Relaxed point defects in Li3Ga7N8 (Pmc21)

Each is one defect in a periodic cell, named by the atoms that it adds and removes. Nearby atoms may have rearranged, and its site needn't be the most stable one. Unless it was free, the lattice is the bulk crystal's, which may come from another functional.

Ga in place of one N atom (Ga57Li24N63, charge +4), loosely relaxed in r2SCAN:
144
Lattice="6.4044 -5.593 0 -6.4044 -5.593 0 0 0 -21.8648" pbc="T T T"
Ga 0.337 -5.857 -21.744
Li -3.299 -5.68 -21.559
Ga -1.6 -8.358 -21.496
Ga 1.622 -2.774 -21.541
Ga 1.627 -8.333 -21.439
Ga -1.571 -2.644 -21.305
Li -4.905 -6.381 -19.991
Li 4.811 -6.135 -20.036
Li 0.015 -9.513 -19.912
Li -1.586 -6.386 -19.92
Li -3.19 -3.891 -19.864
Li 3.207 -3.929 -19.918
Li 0.062 -3.897 -19.847
Li 1.716 -6.434 -19.736
N -1.584 -8.409 -19.067
N 1.642 -8.392 -19.084
N -1.561 -2.831 -19.081
N 1.612 -2.834 -19.029
N -6.394 -5.586 -18.853
N -3.185 -5.609 -18.914
N 0.046 -5.622 -18.907
N 3.234 -5.594 -18.838
Ga -3.201 -7.477 -18.201
Ga 0.01 -7.492 -18.189
Ga 3.282 -7.466 -18.169
Ga 0.02 -1.864 -18.185
Ga -4.78 -4.707 -18.101
Ga -1.581 -4.703 -18.107
Ga 1.639 -4.659 -18.067
Ga 4.828 -4.668 -18.067
N -3.178 -7.478 -16.283
N 0.027 -7.483 -16.282
N 3.237 -7.486 -16.267
N 0.019 -1.887 -16.271
N -4.773 -4.662 -16.22
N -1.571 -4.667 -16.227
N 1.623 -4.665 -16.191
N 4.826 -4.655 -16.19
Ga -1.58 -8.392 -15.553
Ga 1.628 -8.404 -15.563
Ga -3.175 -5.621 -15.563
Ga 0.025 -5.622 -15.555
Ga 1.626 -2.801 -15.556
Ga 0.026 -0.022 -15.557
Ga 3.229 -5.617 -15.546
Ga -1.568 -2.813 -15.55
N -3.176 -5.619 -13.651
N -1.578 -8.401 -13.638
N 1.625 -8.404 -13.645
N 0.023 -5.619 -13.644
N 3.227 -5.621 -13.637
N -1.574 -2.815 -13.637
N 1.625 -2.81 -13.64
N 0.025 -0.026 -13.645
Ga -3.18 -7.457 -12.995
Ga 0.023 -7.458 -12.998
Ga 3.228 -7.463 -12.998
Ga 0.025 -1.864 -12.994
Ga -4.777 -4.694 -12.945
Ga -1.579 -4.693 -12.936
Ga 1.625 -4.691 -12.938
Ga 4.83 -4.689 -12.939
N -3.181 -7.493 -11.02
N 0.023 -7.493 -11.02
N 3.225 -7.495 -11.02
Li -6.381 -5.602 -10.953
Li 0.023 -5.602 -10.965
Li 3.226 -5.603 -10.967
N -4.779 -4.679 -11.044
N -1.578 -4.678 -11.036
N 1.624 -4.68 -11.037
N 4.827 -4.676 -11.04
N 0.023 -1.901 -11.019
Li -3.178 -5.602 -10.947
Ga -1.579 -8.471 -10.8
Ga 1.624 -8.474 -10.817
Ga -1.578 -2.879 -10.801
Ga 1.623 -2.881 -10.804
Li -4.784 -4.862 -9.13
Li -1.578 -4.859 -9.123
Li 1.621 -4.867 -9.125
Li 4.822 -4.87 -9.131
Li -3.189 -7.329 -9.03
Li 0.027 -7.332 -9.023
Li 3.216 -7.333 -9.024
Li 0.025 -1.737 -9.03
N -1.583 -8.368 -7.93
N 1.62 -8.366 -7.898
N -6.385 -5.605 -7.861
N -3.184 -5.603 -7.854
N -1.581 -2.777 -7.924
N 1.62 -2.773 -7.925
N 0.021 -5.606 -7.819
N 3.219 -5.608 -7.833
Ga 0.012 -9.331 -7.241
Ga -1.594 -6.532 -7.151
Ga -3.178 -3.734 -7.235
Ga 0.02 -3.721 -7.236
Ga 3.22 -3.727 -7.244
Ga -4.786 -6.521 -7.145
Ga 1.623 -6.529 -7.135
Ga 4.832 -6.529 -7.148
N 0.006 -9.343 -5.246
N -4.784 -6.524 -5.185
N -1.595 -6.536 -5.179
N 4.832 -6.536 -5.185
N -3.174 -3.74 -5.233
N 0.02 -3.712 -5.231
N 3.22 -3.727 -5.247
N 1.621 -6.531 -5.133
Ga 1.61 -8.44 -4.698
Ga -0.013 -5.559 -4.692
Ga 3.26 -5.563 -4.654
Ga -1.583 -8.409 -4.649
Ga -6.382 -5.594 -4.587
Ga -3.194 -5.585 -4.602
Ga -1.588 -2.797 -4.626
Ga 1.632 -2.786 -4.637
N -1.589 -8.424 -2.656
N 1.586 -8.397 -2.666
N 1.648 -2.774 -2.652
N -6.387 -5.585 -2.6
N -3.173 -5.556 -2.59
N -0.013 -5.576 -2.605
N 3.241 -5.588 -2.603
N -1.582 -2.813 -2.628
Ga 1.622 -6.531 -2.476
Ga -1.621 -6.608 -2.104
Ga -3.23 -3.676 -2.062
Ga 0.064 -3.674 -2.125
Ga 0.003 -9.335 -2.016
Ga 4.848 -6.56 -1.953
Ga 3.216 -3.722 -2.028
Ga -4.782 -6.514 -1.946
Li -1.651 -4.704 -0.58
N -1.461 -6.499 -0.058
Li 3.15 -5.622 -0.13
Li 0.004 -11.169 -0.024
N 0.039 -9.215 -0.029
N -4.839 -6.591 -0.036
N 4.774 -6.521 -0.032
N 0.018 -3.865 -0.019
N 3.221 -3.711 -0.034
N -3.163 -3.648 -0.003

Ga in place of one N atom (Ga57Li24N63, charge -2), loosely relaxed in r2SCAN:
144
Lattice="6.4044 -5.593 0 -6.4044 -5.593 0 0 0 -21.8648" pbc="T T T"
Ga -1.584 -8.325 -21.688
Ga -1.623 -2.731 -21.689
Ga 1.599 -2.732 -21.617
Ga 1.599 -8.327 -21.477
Li 1.6 -6.202 -20.1
Li -0.132 -9.673 -20.047
Li -1.587 -6.387 -20.003
Li 4.789 -6.387 -20.003
Li -4.804 -6.288 -20.034
Li -3.072 -4.078 -20.046
Li -0.039 -3.841 -19.912
Li 3.238 -3.841 -19.913
Ga 1.599 -8.393 -19.166
N -1.669 -8.409 -18.909
N -1.535 -2.816 -18.909
N 1.601 -2.83 -18.93
N -3.152 -5.697 -18.774
N -0.064 -5.477 -18.771
N 3.265 -5.477 -18.771
N -0.051 -0.104 -18.773
Ga -3.214 -7.514 -18.152
Ga 0.012 -1.921 -18.152
Ga -0.106 -7.371 -18.148
Ga 3.307 -7.37 -18.149
Ga -4.803 -4.774 -18.07
Ga 1.601 -4.67 -18.08
Ga -1.65 -4.619 -18.054
Ga 4.851 -4.619 -18.054
N -3.21 -7.478 -16.168
N 0.007 -1.885 -16.168
N -0.045 -7.421 -16.142
N 3.244 -7.423 -16.143
N -4.804 -4.7 -16.102
N 1.601 -4.651 -16.132
N -1.619 -4.641 -16.112
N 4.82 -4.642 -16.112
Ga 1.599 -8.383 -15.635
Ga -1.603 -8.382 -15.516
Ga -3.203 -5.617 -15.521
Ga -0.01 -5.582 -15.522
Ga 3.21 -5.584 -15.522
Ga -1.6 -2.788 -15.516
Ga 1.601 -2.8 -15.524
Ga 0 -0.026 -15.522
N -1.606 -8.395 -13.558
N 1.601 -8.392 -13.628
N -3.196 -5.613 -13.566
N 0.003 -5.592 -13.566
N 3.199 -5.593 -13.566
N -1.597 -2.802 -13.558
N 1.601 -2.8 -13.569
N -0.006 -0.019 -13.566
Ga -3.206 -7.452 -12.957
Ga 0.009 -7.449 -12.996
Ga 3.193 -7.449 -12.995
Ga 0.003 -1.859 -12.957
Ga -4.804 -4.665 -12.938
Ga -1.602 -4.676 -12.901
Ga 1.601 -4.667 -12.896
Ga 4.803 -4.677 -12.902
Li 0.002 -11.177 -10.96
N -3.205 -7.481 -10.972
N 0.001 -7.479 -10.997
N 3.199 -7.479 -10.996
Li -3.206 -5.584 -10.96
Li -0.002 -5.585 -10.955
Li 3.202 -5.584 -10.955
N -4.805 -4.658 -11.021
N -1.604 -4.661 -10.991
N 1.6 -4.66 -10.987
N 4.804 -4.661 -10.991
N 0.001 -1.889 -10.971
Ga 1.6 -8.455 -10.772
Ga -1.599 -8.454 -10.75
Ga -1.606 -2.862 -10.749
Ga 1.6 -2.864 -10.709
Li -4.805 -4.851 -9.129
Li -1.602 -4.851 -9.112
Li 1.599 -4.869 -9.111
Li 4.801 -4.85 -9.112
Li -3.191 -7.303 -9.025
Li 0.007 -7.31 -9.033
Li 3.193 -7.31 -9.033
Li -0.014 -1.71 -9.024
N -1.602 -8.36 -8.012
N 1.6 -8.36 -8.003
N -1.603 -2.767 -8.012
N 1.6 -2.767 -8.023
N -3.204 -5.593 -7.912
N -0.001 -5.595 -7.911
N 3.201 -5.595 -7.911
N -0.001 0 -7.912
Ga -0.003 -9.313 -7.259
Ga -3.203 -3.721 -7.259
Ga -0.001 -3.719 -7.263
Ga 3.2 -3.719 -7.263
Ga -4.805 -6.516 -7.172
Ga -1.602 -6.517 -7.171
Ga 1.6 -6.516 -7.166
Ga 4.801 -6.516 -7.17
N -0.006 -9.316 -5.316
N -4.805 -6.532 -5.259
N -1.603 -6.527 -5.261
N 1.599 -6.524 -5.258
N 4.801 -6.527 -5.26
N -3.2 -3.723 -5.316
N 0.002 -3.719 -5.318
N 3.197 -3.719 -5.318
Ga -0.001 -11.174 -4.622
Ga -1.607 -8.387 -4.634
Ga 1.599 -8.39 -4.641
Ga -3.204 -5.58 -4.622
Ga -0.004 -5.575 -4.624
Ga 3.203 -5.575 -4.624
Ga -1.599 -2.795 -4.634
Ga 1.599 -2.798 -4.626
N 0.005 -11.178 -2.702
N -1.615 -8.377 -2.713
N 1.599 -8.385 -2.732
N -3.209 -5.585 -2.703
N -0.009 -5.571 -2.707
N 3.21 -5.571 -2.707
N -1.591 -2.784 -2.712
N 1.599 -2.8 -2.697
Ga 0.003 -9.314 -2.066
Ga -3.21 -3.722 -2.066
Ga -4.804 -6.523 -1.995
Ga -1.6 -6.507 -1.997
Ga 1.601 -6.526 -2.001
Ga 4.801 -6.507 -1.997
Ga -0.001 -3.736 -2.038
Ga 3.2 -3.736 -2.037
N -0.02 -9.307 -0.159
N 1.6 -6.53 -0.156
N -3.186 -3.714 -0.16
N -4.804 -6.534 -0.096
N -1.607 -6.523 -0.095
N 4.808 -6.523 -0.096
Li -3.206 -5.605 -0.068
N -0.001 -3.696 -0.07
N 3.199 -3.696 -0.069
Li 0.002 -0.012 -0.07
Li 0.002 -5.603 -0.008
Li 3.197 -5.603 -0.008

Ga in place of one N atom (Ga57Li24N63, charge +1, atomic moments summing to 0.7 μB), loosely relaxed in r2SCAN:
144
Lattice="6.4044 -5.593 0 -6.4044 -5.593 0 0 0 -21.8648" pbc="T T T"
Ga -1.532 -8.375 -21.659
Ga 0.575 -5.937 -21.739
Ga 1.696 -8.157 -21.608
Li -3.24 -5.707 -21.64
Ga 1.617 -2.774 -21.629
Ga -1.591 -2.597 -21.46
Li -4.883 -6.37 -20.005
Li 4.789 -6.153 -20.043
Li 0.136 -9.421 -19.938
Li -1.46 -6.424 -19.949
Li 0.071 -3.996 -19.922
Li 3.206 -3.93 -19.939
Li -3.271 -3.842 -19.9
Li 1.653 -6.548 -19.673
N -1.569 -8.425 -18.958
N -1.577 -2.843 -19.003
N 1.614 -2.849 -18.97
N -3.184 -5.616 -18.872
N -6.384 -5.598 -18.825
N 3.232 -5.612 -18.776
N 1.638 -8.45 -18.744
N 0.014 -5.631 -18.705
Ga -3.187 -7.484 -18.193
Ga 0.008 -1.892 -18.192
Ga 0.011 -7.513 -18.071
Ga 3.267 -7.494 -18.102
Ga -1.596 -4.697 -18.076
Ga 4.837 -4.672 -18.064
Ga -4.778 -4.706 -18.034
Ga 1.627 -4.677 -18.044
N -3.182 -7.485 -16.238
N 0.012 -7.491 -16.15
N 3.242 -7.482 -16.174
N -1.593 -4.671 -16.16
N 4.829 -4.67 -16.154
N 0.017 -1.896 -16.239
N -4.781 -4.698 -16.127
N 1.625 -4.669 -16.137
Ga -1.593 -8.412 -15.514
Ga 1.63 -8.419 -15.521
Ga -3.179 -5.636 -15.515
Ga 0.016 -5.62 -15.52
Ga 3.228 -5.62 -15.516
Ga -1.571 -2.82 -15.518
Ga 1.621 -2.807 -15.535
Ga 0.016 -0.043 -15.52
N -1.589 -8.413 -13.586
N 1.624 -8.414 -13.587
N -3.178 -5.63 -13.589
N 0.017 -5.623 -13.59
N 3.222 -5.623 -13.588
N -1.576 -2.82 -13.589
N 1.621 -2.811 -13.6
N 0.015 -0.038 -13.591
Ga -3.185 -7.469 -12.955
Ga 0.018 -7.469 -12.967
Ga 3.225 -7.468 -12.965
Ga 0.02 -1.877 -12.957
Ga -4.785 -4.698 -12.907
Ga -1.581 -4.694 -12.898
Ga 1.619 -4.689 -12.908
Ga 4.823 -4.694 -12.899
N -3.186 -7.499 -10.987
N 0.018 -7.498 -10.994
N 3.221 -7.499 -10.993
N -4.785 -4.68 -11.008
N -1.583 -4.677 -11.001
N 1.618 -4.675 -11.009
N 4.822 -4.677 -11.001
N 0.019 -1.905 -10.989
Li -6.386 -5.602 -10.937
Li -3.184 -5.603 -10.933
Li 0.018 -5.603 -10.941
Li 3.22 -5.602 -10.942
Ga 1.619 -8.474 -10.751
Ga -1.583 -8.472 -10.733
Ga -1.583 -2.879 -10.732
Ga 1.618 -2.88 -10.731
Li -4.789 -4.866 -9.119
Li -1.586 -4.873 -9.119
Li 1.617 -4.875 -9.124
Li 4.817 -4.873 -9.118
Li -3.2 -7.316 -9.033
Li 0.018 -7.32 -9.033
Li 3.219 -7.32 -9.034
Li 0.021 -1.713 -9.034
N -1.586 -8.373 -8.018
N 1.615 -8.373 -8.004
N -1.59 -2.771 -8.02
N 1.618 -2.767 -8.013
N -6.39 -5.603 -7.905
N -3.194 -5.602 -7.909
N 0.009 -5.598 -7.899
N 3.218 -5.601 -7.907
Ga 0.012 -9.325 -7.274
Ga -3.184 -3.729 -7.278
Ga 0.014 -3.711 -7.288
Ga 3.215 -3.725 -7.279
Ga -4.792 -6.519 -7.17
Ga -1.6 -6.533 -7.195
Ga 1.617 -6.528 -7.195
Ga 4.82 -6.524 -7.181
N 0.01 -9.327 -5.31
N -1.607 -6.543 -5.268
N 1.61 -6.524 -5.272
N 4.817 -6.522 -5.254
N -3.182 -3.728 -5.312
N 0.013 -3.694 -5.33
N 3.211 -3.723 -5.315
N -4.792 -6.521 -5.238
Ga -1.588 -8.405 -4.668
Ga 1.613 -8.39 -4.69
Ga -0.007 -5.558 -4.73
Ga 3.213 -5.578 -4.658
Ga -1.593 -2.785 -4.66
Ga 1.621 -2.791 -4.659
Ga -6.394 -5.583 -4.619
Ga -3.193 -5.576 -4.638
N -0.051 -5.527 -2.811
N -1.579 -8.407 -2.701
N 1.616 -8.381 -2.748
N -6.388 -5.586 -2.659
N -3.187 -5.574 -2.663
N 3.214 -5.573 -2.713
N -1.594 -2.767 -2.701
N 1.632 -2.783 -2.697
Ga 0.025 -3.691 -2.152
Ga 0.049 -9.322 -2.072
Ga -1.569 -6.555 -2.142
Ga 1.562 -6.476 -2.106
Ga -3.208 -3.691 -2.094
Ga 3.218 -3.743 -2.074
Ga -4.785 -6.518 -1.981
Ga 4.797 -6.507 -2
Li -1.542 -4.728 -0.464
Li 0.01 -11.161 -0.054
N 0.107 -9.239 -0.102
N -4.818 -6.576 -0.065
N -1.37 -6.519 -0.119
N 4.732 -6.443 -0.073
N -3.121 -3.708 -0.073
N -0.022 -3.72 -0.091
N 3.243 -3.693 -0.076
Li 3.027 -5.65 -0.018

Ga in place of one N atom (Ga57Li24N63, charge +3, atomic moments summing to 0.7 μB), loosely relaxed in r2SCAN:
144
Lattice="6.4044 -5.593 0 -6.4044 -5.593 0 0 0 -21.8648" pbc="T T T"
Ga 0.435 -5.933 -21.846
Ga -1.578 -8.364 -21.562
Li -3.283 -5.689 -21.579
Ga 1.622 -2.785 -21.587
Ga 1.643 -8.267 -21.442
Ga -1.563 -2.648 -21.345
Li -4.9 -6.393 -19.996
Li 4.805 -6.15 -20.038
Li 0.043 -9.5 -19.915
Li -1.527 -6.397 -19.942
Li -3.203 -3.887 -19.865
Li 0.072 -3.937 -19.867
Li 3.214 -3.93 -19.923
Li 1.685 -6.48 -19.693
N -1.558 -2.843 -19.057
N -1.574 -8.421 -19.028
N 1.649 -8.431 -18.951
N 1.617 -2.845 -19.005
N -3.176 -5.621 -18.905
N -6.387 -5.598 -18.842
N 0.047 -5.632 -18.839
N 3.234 -5.608 -18.821
Ga -3.189 -7.484 -18.197
Ga 0.022 -1.879 -18.183
Ga 0.013 -7.51 -18.144
Ga 3.282 -7.484 -18.142
Ga -4.773 -4.711 -18.079
Ga -1.577 -4.714 -18.096
Ga 1.641 -4.666 -18.053
Ga 4.834 -4.677 -18.064
N -3.175 -7.485 -16.267
N 0.021 -1.895 -16.258
N 0.025 -7.49 -16.236
N 3.243 -7.489 -16.233
N -4.771 -4.679 -16.189
N -1.574 -4.673 -16.206
N 1.628 -4.671 -16.171
N 4.831 -4.665 -16.178
Ga -1.581 -8.403 -15.536
Ga 1.632 -8.415 -15.545
Ga -3.173 -5.63 -15.545
Ga 0.025 -5.625 -15.54
Ga 3.233 -5.622 -15.532
Ga -1.566 -2.821 -15.535
Ga 1.628 -2.807 -15.547
Ga 0.026 -0.032 -15.542
N -1.579 -8.407 -13.618
N 1.627 -8.41 -13.624
N -3.174 -5.624 -13.629
N 0.023 -5.622 -13.625
N 3.228 -5.624 -13.618
N -1.573 -2.819 -13.618
N 1.626 -2.812 -13.625
N 0.024 -0.03 -13.626
Ga -3.179 -7.462 -12.979
Ga 0.023 -7.463 -12.985
Ga 3.228 -7.466 -12.983
Ga 0.025 -1.869 -12.98
Ga -4.776 -4.697 -12.929
Ga -1.577 -4.696 -12.919
Ga 1.625 -4.692 -12.926
Ga 4.829 -4.692 -12.921
N -3.182 -7.495 -11.008
N 0.022 -7.495 -11.01
N 3.224 -7.496 -11.01
N -4.781 -4.679 -11.03
N -1.579 -4.677 -11.021
N 1.622 -4.677 -11.027
N 4.826 -4.676 -11.023
N 0.021 -1.901 -11.009
Li -6.382 -5.603 -10.941
Li -3.18 -5.603 -10.933
Li 0.022 -5.603 -10.947
Li 3.224 -5.603 -10.949
Ga -1.581 -8.471 -10.772
Ga 1.622 -8.473 -10.79
Ga -1.58 -2.878 -10.775
Ga 1.621 -2.879 -10.777
Li -4.788 -4.854 -9.12
Li -1.584 -4.857 -9.116
Li 1.619 -4.865 -9.123
Li 4.818 -4.865 -9.12
Li -3.198 -7.322 -9.03
Li 0.022 -7.326 -9.026
Li 3.219 -7.327 -9.027
Li 0.02 -1.722 -9.031
N -1.587 -8.368 -7.965
N -1.59 -2.769 -7.961
N 1.617 -2.765 -7.962
N 1.615 -8.365 -7.945
N -6.391 -5.6 -7.874
N -3.192 -5.597 -7.874
N 0.012 -5.599 -7.855
N 3.216 -5.601 -7.866
Ga 0.011 -9.323 -7.251
Ga 0.015 -3.712 -7.262
Ga 3.215 -3.724 -7.258
Ga -4.792 -6.514 -7.153
Ga -1.601 -6.529 -7.168
Ga 1.618 -6.523 -7.158
Ga 4.822 -6.521 -7.157
Ga -3.186 -3.726 -7.248
N 0.009 -9.331 -5.265
N -3.189 -3.721 -5.257
N 0.013 -3.695 -5.277
N 3.213 -3.723 -5.271
N -4.791 -6.516 -5.202
N -1.611 -6.535 -5.217
N 1.612 -6.518 -5.2
N 4.819 -6.524 -5.206
Ga -1.587 -8.403 -4.661
Ga 1.603 -8.396 -4.678
Ga -0.016 -5.554 -4.721
Ga 1.624 -2.783 -4.651
Ga -6.392 -5.584 -4.597
Ga -3.2 -5.569 -4.618
Ga 3.23 -5.568 -4.647
Ga -1.594 -2.787 -4.64
N -1.587 -8.41 -2.673
N 1.588 -8.355 -2.683
N -0.057 -5.538 -2.744
N 1.641 -2.771 -2.667
N 0.013 -11.167 -2.616
N 3.225 -5.579 -2.645
N -3.191 -5.544 -2.614
N -1.592 -2.79 -2.648
Ga 1.572 -6.475 -2.252
Ga 0.046 -3.682 -2.156
Ga -1.612 -6.575 -2.146
Ga -3.238 -3.66 -2.067
Ga 3.219 -3.727 -2.053
Ga 0.022 -9.317 -2.034
Ga -4.786 -6.507 -1.963
Ga 4.827 -6.537 -1.973
Li -1.622 -4.714 -0.558
N -1.423 -6.507 -0.096
Li 3.128 -5.639 -0.116
Li 0.011 -11.165 -0.045
N 0.07 -9.216 -0.048
N -4.832 -6.596 -0.049
N 4.775 -6.516 -0.045
N 0.033 -3.878 -0.037
N -3.16 -3.652 -0.014
N 3.231 -3.718 -0.049

Ga in place of one N atom (Ga57Li24N63, charge -1, atomic moments summing to 0.7 μB), loosely relaxed in r2SCAN:
144
Lattice="6.4044 -5.593 0 -6.4044 -5.593 0 0 0 -21.8648" pbc="T T T"
Ga -1.58 -8.32 -21.763
Ga -1.627 -2.726 -21.762
Ga 1.599 -2.734 -21.678
Ga 1.598 -8.316 -21.517
Li -0.151 -9.729 -20.099
Li 1.595 -6.159 -20.132
Li -3.056 -4.137 -20.097
Li -1.575 -6.4 -20.023
Li 4.774 -6.402 -20.022
Li -4.804 -6.324 -20.049
Li -0.052 -3.824 -19.93
Li 3.251 -3.826 -19.931
Ga 1.598 -8.405 -19.185
N -1.585 -8.409 -18.869
N -1.621 -2.812 -18.868
N 1.601 -2.822 -18.908
N -3.151 -5.701 -18.775
N -0.057 -5.463 -18.768
N 3.256 -5.467 -18.768
N -0.049 -0.105 -18.775
Ga -3.195 -7.513 -18.132
Ga -0.096 -7.298 -18.07
Ga 3.296 -7.301 -18.064
Ga -4.8 -4.796 -18.058
Ga 1.601 -4.64 -18.06
Ga -0.007 -1.918 -18.133
Ga -1.663 -4.62 -18.032
Ga 4.864 -4.623 -18.032
N -3.204 -7.481 -16.161
N 0.002 -1.889 -16.162
N -0.03 -7.425 -16.119
N 3.231 -7.426 -16.115
N -4.804 -4.707 -16.101
N 1.602 -4.651 -16.12
N 4.822 -4.65 -16.1
N -1.619 -4.649 -16.1
Ga 1.6 -8.401 -15.583
Ga -1.604 -8.39 -15.491
Ga -3.204 -5.623 -15.494
Ga -0.004 -5.576 -15.485
Ga 3.207 -5.576 -15.483
Ga -1.598 -2.796 -15.49
Ga 1.602 -2.798 -15.505
Ga 0.002 -0.033 -15.495
N 1.601 -8.398 -13.607
N -3.198 -5.616 -13.552
N 1.601 -2.801 -13.559
N -0.004 -0.024 -13.552
N -1.603 -8.396 -13.548
N 0.004 -5.597 -13.548
N 3.198 -5.597 -13.546
N -1.599 -2.803 -13.548
Ga 0.009 -7.453 -12.964
Ga 3.193 -7.454 -12.963
Ga -3.205 -7.455 -12.934
Ga -4.803 -4.672 -12.907
Ga -1.604 -4.678 -12.883
Ga 1.601 -4.665 -12.874
Ga 4.806 -4.678 -12.883
Ga 0.004 -1.864 -12.934
N -3.204 -7.485 -10.96
N 0.002 -7.482 -10.981
N 3.199 -7.483 -10.981
N -4.804 -4.66 -11
N -1.604 -4.662 -10.98
N 1.601 -4.659 -10.974
N 4.805 -4.662 -10.981
N 0.001 -1.892 -10.96
Li 0.002 -11.18 -10.934
Li -3.205 -5.587 -10.935
Li -0.001 -5.586 -10.933
Li 3.202 -5.586 -10.933
Ga -1.599 -8.457 -10.72
Ga 1.6 -8.458 -10.735
Ga -1.605 -2.865 -10.719
Ga 1.601 -2.865 -10.679
Li -4.805 -4.858 -9.116
Li -1.602 -4.858 -9.106
Li 1.6 -4.875 -9.104
Li 4.802 -4.858 -9.107
Li -3.19 -7.298 -9.019
Li 0.004 -7.306 -9.026
Li 3.195 -7.306 -9.026
Li -0.014 -1.705 -9.019
N -1.602 -8.36 -8.02
N 1.6 -8.361 -8.012
N -1.604 -2.767 -8.02
N 1.6 -2.768 -8.03
N -3.204 -5.594 -7.911
N -0.002 -5.595 -7.911
N 3.201 -5.595 -7.911
N -0.001 -0.001 -7.911
Ga -0.004 -9.313 -7.268
Ga -3.202 -3.721 -7.268
Ga -0.002 -3.719 -7.272
Ga 3.201 -3.719 -7.273
Ga -4.805 -6.518 -7.179
Ga -1.602 -6.518 -7.176
Ga 1.6 -6.517 -7.174
Ga 4.801 -6.518 -7.176
N -0.006 -9.314 -5.324
N -4.805 -6.531 -5.265
N -1.603 -6.527 -5.265
N 1.599 -6.524 -5.265
N 4.801 -6.527 -5.265
N -3.2 -3.721 -5.323
N 0.001 -3.717 -5.326
N 3.198 -3.718 -5.326
Ga 1.599 -8.388 -4.661
Ga -0.001 -11.172 -4.641
Ga -1.607 -8.387 -4.649
Ga -3.204 -5.578 -4.641
Ga -0.003 -5.573 -4.644
Ga 3.202 -5.574 -4.644
Ga -1.6 -2.794 -4.649
Ga 1.6 -2.797 -4.647
N 0.005 -11.175 -2.715
N -1.612 -8.375 -2.72
N 1.599 -8.38 -2.748
N -3.21 -5.58 -2.714
N -0.007 -5.57 -2.721
N 3.207 -5.571 -2.721
N -1.594 -2.782 -2.72
N 1.6 -2.799 -2.712
Ga 0.012 -9.313 -2.092
Ga -3.218 -3.718 -2.091
Ga -0.001 -3.735 -2.069
Ga 3.2 -3.737 -2.069
Ga -4.804 -6.522 -2.023
Ga -1.599 -6.499 -2.025
Ga 1.6 -6.524 -2.024
Ga 4.799 -6.499 -2.025
N -0.012 -9.306 -0.175
N 1.599 -6.52 -0.17
N -3.195 -3.713 -0.173
N -4.805 -6.533 -0.114
N -1.607 -6.516 -0.112
N 4.806 -6.515 -0.112
Li -3.21 -5.608 -0.13
Li -0.001 -5.596 -0.056
Li 3.199 -5.597 -0.054
N -0.006 -3.696 -0.085
N 3.203 -3.697 -0.085
Li 0.005 -0.015 -0.13
